Relaxed structures from a DFT study of N on O's site in a stack of monoclinic HfO2(010) between TiN(001) electrodes

They can include metastable forms and reference structures, such as a clean host or a free molecule. Learned potentials proposed many of the starting structures, and made any amorphous part.

A periodic cell (Hf56N61O111Ti60), relaxed in r2SCAN:
288
Lattice="10.59 0 0 3.6134 10.0883 0 0.1023 0.1834 29.9502" pbc="T T T"
Ti 7.38 0.647 0.044
Ti 3.294 1.373 0.023
N 10.065 4.464 0.001
Ti 8.029 4.883 0.02
N 5.961 5.29 0.024
N 12.422 6.143 0.027
Ti 6.285 7.392 0.023
Ti 8.652 9.085 0.004
N 6.58 9.465 0.021
N 9.416 0.23 0.068
N 5.31 1.074 0.068
Ti 9.703 2.349 0.072
Ti 5.706 3.163 0.054
Ti 1.482 4.097 0.066
N 10.713 8.651 0.07
Ti 4.481 9.825 0.07
Ti 12.699 8.236 0.168
N 7.379 0.665 2.137
N 3.268 1.493 2.085
Ti 1.213 1.913 2.096
N 9.747 2.355 2.119
Ti 7.697 2.778 2.127
N 5.641 3.183 2.105
Ti 3.584 3.615 2.071
N 1.525 4.018 2.112
Ti 10.067 4.465 2.115
N 8.008 4.872 2.103
Ti 5.955 5.291 2.111
N 3.898 5.703 2.095
Ti 12.422 6.107 2.143
N 10.373 6.551 2.127
Ti 8.318 6.967 2.117
N 6.272 7.375 2.103
Ti 4.226 7.786 2.101
N 12.738 8.227 2.133
N 8.625 9.063 2.129
Ti 6.586 9.47 2.129
N 4.514 9.898 2.117
Ti 9.428 0.265 2.156
Ti 5.318 1.069 2.154
Ti 10.657 8.643 2.168
N 9.433 0.242 4.235
N 5.323 1.083 4.239
Ti 3.266 1.504 4.213
N 1.215 1.919 4.201
Ti 9.748 2.348 4.222
N 7.691 2.768 4.235
Ti 5.634 3.195 4.194
N 3.583 3.597 4.211
Ti 1.526 4.026 4.214
N 10.06 4.447 4.246
Ti 8.006 4.867 4.247
N 5.95 5.278 4.229
Ti 3.9 5.693 4.24
N 12.43 6.122 4.246
N 8.319 6.963 4.248
Ti 6.263 7.371 4.241
N 4.207 7.798 4.213
Ti 12.736 8.226 4.247
N 6.571 9.481 4.235
Ti 4.513 9.898 4.215
Ti 7.383 0.668 4.262
Ti 10.367 6.545 4.278
N 10.681 8.652 4.266
Ti 8.632 9.051 4.261
Ti 9.448 0.249 6.324
Ti 5.322 1.107 6.323
N 3.268 1.496 6.323
Ti 1.227 1.932 6.289
N 9.746 2.342 6.328
Ti 7.669 2.776 6.338
Ti 3.584 3.583 6.33
N 1.53 4.019 6.338
Ti 5.941 5.255 6.348
N 3.892 5.691 6.34
N 6.26 7.367 6.337
Ti 4.212 7.79 6.319
N 12.743 8.229 6.337
N 4.518 9.902 6.317
N 7.383 0.67 6.367
N 5.627 3.182 6.378
Ti 10.059 4.438 6.391
N 7.997 4.858 6.359
Ti 12.426 6.116 6.363
N 10.375 6.543 6.359
Ti 8.322 6.952 6.392
Ti 10.67 8.651 6.39
N 8.628 9.074 6.354
Ti 6.576 9.477 6.353
Ti 7.391 0.786 8.421
Ti 3.251 1.511 8.394
N 1.224 1.921 8.364
Ti 9.8 2.275 8.384
Ti 1.552 3.975 8.394
Ti 7.928 4.762 8.414
Ti 3.903 5.682 8.403
Ti 10.413 6.526 8.384
Ti 6.195 7.346 8.384
N 4.208 7.797 8.397
Ti 12.819 8.279 8.377
Ti 8.609 9.158 8.373
Ti 4.509 9.917 8.374
N 9.461 0.244 8.465
N 5.327 1.088 8.452
N 7.667 2.769 8.453
N 3.548 3.576 8.452
N 5.934 5.256 8.546
N 12.436 6.154 8.544
N 8.346 6.954 8.544
N 10.667 8.674 8.541
N 6.568 9.452 8.53
Ti 5.568 3.145 8.649
N 10.052 4.426 8.581
O 3.205 1.318 10.438
O 7.719 0.631 10.537
O 9.925 2.242 10.473
O 3.847 5.641 10.483
O 6.38 7.306 10.499
O 4.504 9.885 10.454
O 5.23 3.341 10.605
O 12.103 4.233 10.593
O 7.985 4.915 10.584
O 12.648 8.341 10.552
O 10.438 6.567 10.664
Hf 8.333 6.89 10.731
Hf 10.643 8.944 10.708
O 8.574 8.976 10.683
Hf 10.009 4.14 10.782
Hf 6.41 9.486 10.773
Hf 12.625 6.297 10.873
Hf 9.698 0.326 11.185
Hf 5.695 5.24 11.293
Hf 3.21 3.029 11.401
O 5.247 6.681 12.608
O 1.659 2.663 12.691
O 10.959 8.969 12.746
O 9.697 4.194 12.794
O 4.133 4.277 12.812
O 12.576 6.144 12.845
O 8.51 6.829 12.845
O 6.289 9.346 12.82
O 9.32 1.391 12.928
O 4.179 1.723 12.885
O 6.752 4.285 12.891
O 3.335 9.113 12.864
Hf 4.805 8.073 13.813
Hf 10.729 2.733 13.872
Hf 5.443 3.026 13.886
Hf 9.907 7.834 14.008
Hf 8.234 5.025 14.14
Hf 3.754 0.278 14.265
Hf 2.896 5.188 14.319
Hf 12.721 9.981 14.327
O 5.58 1.183 14.864
O 9.991 6.096 14.879
O 10.767 1.048 14.99
O 4.494 6.27 15.018
O 1.502 3.81 15.213
O 8.591 8.845 15.163
O 6.829 3.771 15.35
O 11.239 8.785 15.336
O 6.003 8.881 15.343
O 4.204 3.733 15.386
O 9.429 3.718 15.374
O 3.351 8.728 15.473
O 7.314 6.254 15.586
O 8.188 1.157 15.731
O 2.836 1.26 15.682
O 12.55 6.222 15.776
Hf 6.471 0.152 16.4
Hf 10.884 5.127 16.432
Hf 5.594 5.202 16.392
Hf 4.744 10.169 16.494
Hf 7.331 7.923 16.821
Hf 2.877 2.923 16.892
Hf 8.169 2.887 16.862
Hf 12.637 7.897 16.951
O 6.43 1.849 17.507
O 1.151 1.864 17.513
O 5.662 6.899 17.503
O 10.795 6.897 17.465
O 8.754 9.307 17.785
O 1.652 4.283 17.947
O 4.32 4.285 17.88
O 9.594 4.273 17.894
O 3.471 9.414 17.944
O 6.952 4.301 17.969
O 6.136 9.336 17.951
O 11.383 9.344 17.994
O 3.793 1.844 18.329
O 8.23 6.884 18.34
O 9.058 1.849 18.375
N 2.925 6.909 18.414
Hf 5.538 2.916 19.02
Hf 10.817 2.901 19.023
Hf 4.646 7.89 19.009
Hf 9.975 7.935 18.99
Hf 8.245 5.131 19.444
Hf 2.969 5.196 19.44
Hf 7.396 10.183 19.426
Hf 12.689 10.186 19.451
O 5.542 1.15 20.093
O 10.813 1.174 20.1
O 4.748 6.166 20.106
O 10.008 6.195 20.089
O 6.85 3.734 20.482
O 1.527 3.757 20.469
O 5.972 8.822 20.474
O 8.62 8.808 20.537
O 11.261 8.791 20.506
O 4.222 3.731 20.593
O 9.469 3.75 20.57
O 3.331 8.827 20.598
O 2.893 1.155 20.91
O 7.339 6.187 20.924
O 8.175 1.145 20.982
O 12.684 6.177 21.029
Hf 1.13 0.15 21.578
Hf 5.627 5.127 21.607
Hf 10.91 5.15 21.577
Hf 10.047 10.214 21.602
Hf 2.906 2.861 22.027
Hf 7.312 7.923 21.982
Hf 12.635 7.945 22.028
Hf 8.234 2.856 22.1
O 1.166 1.868 22.689
O 10.92 6.843 22.748
O 5.576 6.887 22.704
O 6.464 1.799 22.823
O 9.619 4.351 23.044
O 6.954 4.242 23.113
O 1.755 4.257 23.111
O 4.328 4.292 23.12
O 6.129 9.344 23.082
O 11.408 9.311 23.132
O 3.455 9.41 23.073
O 8.733 9.351 23.088
O 8.243 6.877 23.453
O 3.746 1.841 23.606
O 9.278 1.833 23.552
O 2.947 6.983 23.624
Hf 10.892 3.038 24.197
Hf 9.943 7.914 24.163
Hf 4.717 8.109 24.151
Hf 5.473 2.901 24.262
Hf 3.003 5.215 24.537
Hf 8.184 5.153 24.585
Hf 7.35 10.081 24.62
Hf 12.621 10.105 24.647
O 5.202 1.256 25.533
O 11.871 4.805 25.474
O 4.756 6.569 25.537
O 0.92 1.841 25.642
O 9.374 3.777 25.638
O 6.802 3.929 25.609
O 9.627 6.351 25.587
O 8.561 8.726 25.604
O 11.152 8.883 25.579
O 5.868 9.068 25.624
O 4.144 3.975 25.732
O 3.302 8.871 25.705
O 7.969 1.354 25.763
Hf 10.004 10.153 26.623
Hf 6.034 5.434 26.916
Hf 10.533 4.865 27.033
Hf 7.919 2.864 27.203
Hf 8.497 7.269 27.226
Hf 4.581 8.143 27.19
Hf 1.163 1.826 27.618
O 8.13 5.063 27.745
O 3.189 1.814 27.814
Hf 3.722 3.744 27.763
O 6.444 7.36 27.764
O 9.88 2.791 27.892
O 5.838 3.509 27.896
O 1.644 4.029 27.891
O 4.122 5.925 27.861
O 10.387 6.649 27.937
O 4.505 9.988 27.949
O 8.912 9.155 27.994
O 7.341 1.079 28.062
N 4.285 7.989 29.784
N 1.29 2.06 29.9
N 7.809 2.969 29.91
N 3.692 3.787 29.891
Ti 3.996 5.979 29.943
Ti 10.499 6.746 29.938
N 8.422 7.15 29.885

A periodic cell (Hf56N61O111Ti60), relaxed in HSE06:
288
Lattice="10.59 0 0 3.6134 10.0883 0 0.1023 0.1834 29.9502" pbc="T T T"
Ti 3.301 1.351 0.048
N 10.061 4.469 0.021
Ti 3.905 5.821 0.019
Ti 10.385 6.56 0.005
Ti 8.656 9.078 0.032
N 6.579 9.47 0.049
N 9.413 0.225 0.098
Ti 7.374 0.646 0.062
N 5.3 1.071 0.094
Ti 9.679 2.348 0.11
Ti 5.719 3.172 0.093
Ti 12.063 4.116 0.105
Ti 8.034 4.885 0.055
N 5.957 5.293 0.061
N 12.416 6.144 0.054
Ti 6.279 7.386 0.066
N 10.712 8.646 0.102
Ti 4.475 9.802 0.101
Ti 12.694 8.235 0.211
N 7.375 0.663 2.143
N 3.267 1.49 2.088
Ti 1.217 1.915 2.116
N 9.746 2.355 2.132
Ti 7.692 2.778 2.138
N 5.637 3.183 2.114
Ti 3.577 3.624 2.084
N 1.523 4.014 2.126
Ti 10.073 4.468 2.121
N 8.006 4.87 2.119
Ti 5.955 5.289 2.135
N 3.897 5.701 2.107
N 10.371 6.548 2.138
Ti 8.316 6.97 2.14
N 6.273 7.371 2.124
Ti 4.232 7.783 2.105
N 8.62 9.061 2.14
N 4.51 9.899 2.129
Ti 9.419 0.269 2.177
Ti 5.312 1.062 2.179
Ti 12.415 6.096 2.162
N 12.733 8.228 2.154
Ti 10.641 8.635 2.187
Ti 6.595 9.46 2.154
N 9.431 0.239 4.231
N 5.322 1.079 4.237
Ti 3.255 1.508 4.221
N 1.212 1.915 4.198
Ti 9.747 2.342 4.21
N 7.691 2.764 4.236
Ti 5.642 3.206 4.176
N 3.583 3.593 4.206
Ti 1.518 4.031 4.194
N 10.06 4.442 4.247
N 5.949 5.274 4.226
N 12.429 6.12 4.245
Ti 6.25 7.355 4.248
N 4.204 7.795 4.219
N 6.568 9.481 4.233
Ti 4.492 9.885 4.219
Ti 7.402 0.672 4.279
Ti 8.01 4.858 4.262
Ti 3.9 5.694 4.256
Ti 10.367 6.534 4.302
N 8.317 6.959 4.25
Ti 12.738 8.226 4.252
N 10.679 8.651 4.263
Ti 8.636 9.036 4.258
Ti 9.447 0.246 6.301
Ti 5.315 1.107 6.288
N 3.265 1.491 6.311
Ti 1.239 1.941 6.258
N 9.746 2.337 6.314
Ti 7.662 2.774 6.325
Ti 3.584 3.579 6.306
N 1.533 4.011 6.322
N 7.996 4.852 6.345
Ti 5.945 5.249 6.33
N 3.89 5.688 6.327
Ti 12.414 6.102 6.346
N 10.373 6.539 6.342
N 6.26 7.358 6.325
Ti 4.215 7.777 6.309
N 12.742 8.225 6.324
N 8.627 9.071 6.338
Ti 6.592 9.467 6.335
N 4.521 9.897 6.305
N 7.383 0.662 6.354
N 5.625 3.179 6.363
Ti 10.064 4.439 6.39
Ti 8.326 6.944 6.377
Ti 10.649 8.638 6.378
N 1.227 1.922 8.336
Ti 10.418 6.515 8.344
Ti 6.177 7.344 8.35
Ti 12.844 8.292 8.341
Ti 8.603 9.168 8.341
Ti 4.507 9.919 8.34
N 9.46 0.236 8.439
Ti 7.394 0.795 8.38
N 5.329 1.073 8.42
Ti 3.252 1.519 8.364
Ti 9.815 2.248 8.354
N 7.668 2.761 8.432
N 3.541 3.572 8.425
Ti 1.556 3.948 8.368
Ti 7.909 4.731 8.379
Ti 3.911 5.658 8.367
N 4.207 7.791 8.379
N 5.933 5.251 8.516
N 12.432 6.148 8.517
N 8.352 6.946 8.518
N 10.663 8.663 8.509
N 6.571 9.443 8.508
Ti 5.552 3.144 8.628
N 10.053 4.416 8.56
O 3.202 1.312 10.406
O 9.923 2.229 10.438
O 3.851 5.65 10.446
O 4.504 9.881 10.421
O 7.728 0.615 10.503
O 6.381 7.298 10.47
O 12.645 8.332 10.52
O 5.215 3.345 10.574
O 12.107 4.218 10.56
O 7.988 4.906 10.553
O 10.436 6.557 10.627
O 8.57 8.961 10.637
Hf 8.334 6.877 10.687
Hf 10.642 8.933 10.667
Hf 6.409 9.476 10.744
Hf 10.007 4.127 10.751
Hf 12.624 6.286 10.834
Hf 9.7 0.317 11.162
Hf 5.679 5.238 11.281
Hf 3.208 3.005 11.4
O 5.248 6.684 12.592
O 1.655 2.666 12.684
O 10.925 8.945 12.704
O 9.691 4.183 12.773
O 4.134 4.271 12.795
O 12.583 6.118 12.808
O 8.519 6.821 12.822
O 6.294 9.35 12.802
O 9.339 1.383 12.91
O 4.182 1.723 12.877
O 6.745 4.279 12.88
O 3.331 9.107 12.859
Hf 4.81 8.073 13.799
Hf 10.724 2.742 13.864
Hf 5.437 3.031 13.886
Hf 9.901 7.834 13.993
Hf 8.233 5.032 14.119
Hf 3.747 0.28 14.26
Hf 2.891 5.193 14.302
Hf 12.737 9.996 14.326
O 5.56 1.192 14.87
O 9.976 6.099 14.874
O 10.756 1.062 14.997
O 4.486 6.278 15.005
O 1.496 3.82 15.207
O 8.589 8.852 15.151
O 6.82 3.783 15.344
O 11.241 8.801 15.313
O 6.003 8.892 15.332
O 4.194 3.748 15.377
O 9.421 3.726 15.362
O 3.355 8.743 15.472
O 7.301 6.26 15.575
O 8.174 1.167 15.715
O 2.825 1.266 15.674
O 12.538 6.23 15.754
Hf 6.474 0.157 16.394
Hf 10.882 5.134 16.424
Hf 5.589 5.211 16.386
Hf 4.747 10.174 16.495
Hf 7.33 7.922 16.817
Hf 2.875 2.923 16.89
Hf 8.165 2.892 16.856
Hf 12.639 7.894 16.944
O 6.44 1.847 17.512
O 1.162 1.863 17.523
O 5.667 6.901 17.503
O 10.803 6.899 17.464
O 8.758 9.301 17.781
O 1.65 4.28 17.945
O 4.32 4.279 17.878
O 9.593 4.27 17.889
O 6.139 9.332 17.947
O 3.475 9.41 17.946
O 6.951 4.297 17.968
O 11.388 9.338 17.986
O 3.802 1.843 18.323
O 8.237 6.884 18.332
O 9.067 1.851 18.364
N 2.934 6.905 18.402
Hf 5.536 2.915 19.02
Hf 10.813 2.902 19.024
Hf 4.642 7.888 19.011
Hf 9.974 7.934 18.988
Hf 8.244 5.135 19.442
Hf 2.968 5.199 19.441
Hf 7.395 10.188 19.427
Hf 12.69 10.191 19.447
O 5.531 1.154 20.102
O 10.8 1.18 20.11
O 4.735 6.171 20.119
O 9.997 6.199 20.095
O 6.845 3.743 20.487
O 1.521 3.764 20.476
O 5.97 8.831 20.477
O 8.617 8.816 20.538
O 11.258 8.803 20.504
O 4.217 3.739 20.598
O 9.464 3.758 20.57
O 3.326 8.834 20.596
O 2.882 1.16 20.908
O 7.329 6.189 20.921
O 8.168 1.149 20.983
O 12.67 6.18 21.023
Hf 1.128 0.153 21.581
Hf 5.627 5.126 21.613
Hf 10.906 5.152 21.582
Hf 10.048 10.219 21.606
Hf 2.901 2.861 22.035
Hf 7.309 7.918 21.984
Hf 12.631 7.943 22.028
Hf 8.234 2.855 22.11
O 1.174 1.863 22.706
O 5.587 6.883 22.715
O 6.474 1.798 22.835
O 10.927 6.842 22.758
O 9.622 4.336 23.05
O 6.954 4.237 23.127
O 1.755 4.251 23.13
O 4.329 4.283 23.131
O 6.128 9.338 23.087
O 8.733 9.343 23.094
O 11.404 9.304 23.135
O 3.452 9.4 23.072
O 8.252 6.873 23.456
O 3.757 1.837 23.61
O 9.281 1.83 23.571
O 2.957 6.976 23.618
Hf 10.892 3.035 24.215
Hf 9.941 7.911 24.173
Hf 4.712 8.107 24.153
Hf 5.474 2.899 24.277
Hf 3.007 5.217 24.551
Hf 8.182 5.158 24.604
Hf 7.359 10.079 24.618
Hf 12.611 10.104 24.654
O 5.201 1.25 25.543
O 11.884 4.827 25.5
O 6.809 3.916 25.629
O 9.623 6.355 25.605
O 4.737 6.587 25.562
O 8.568 8.733 25.618
O 11.146 8.888 25.585
O 5.872 9.067 25.628
O 0.943 1.888 25.686
O 9.381 3.786 25.657
O 3.31 8.889 25.703
O 7.975 1.341 25.8
O 4.157 3.992 25.756
Hf 10.002 10.151 26.643
Hf 6.032 5.431 26.924
Hf 10.538 4.866 27.049
Hf 7.918 2.866 27.233
Hf 8.49 7.263 27.239
Hf 4.604 8.164 27.184
Hf 1.16 1.837 27.669
Hf 3.719 3.756 27.802
O 8.122 5.061 27.771
O 6.442 7.357 27.786
O 3.188 1.826 27.87
O 9.876 2.798 27.922
O 5.834 3.522 27.926
O 1.64 4.032 27.924
O 4.134 5.923 27.895
O 10.374 6.644 27.966
O 8.917 9.143 28.019
O 4.507 9.99 27.979
O 7.325 1.084 28.091
N 4.279 7.991 29.816
N 1.287 2.058 29.932
N 7.806 2.969 29.929
N 3.689 3.791 29.92
N 8.423 7.145 29.921
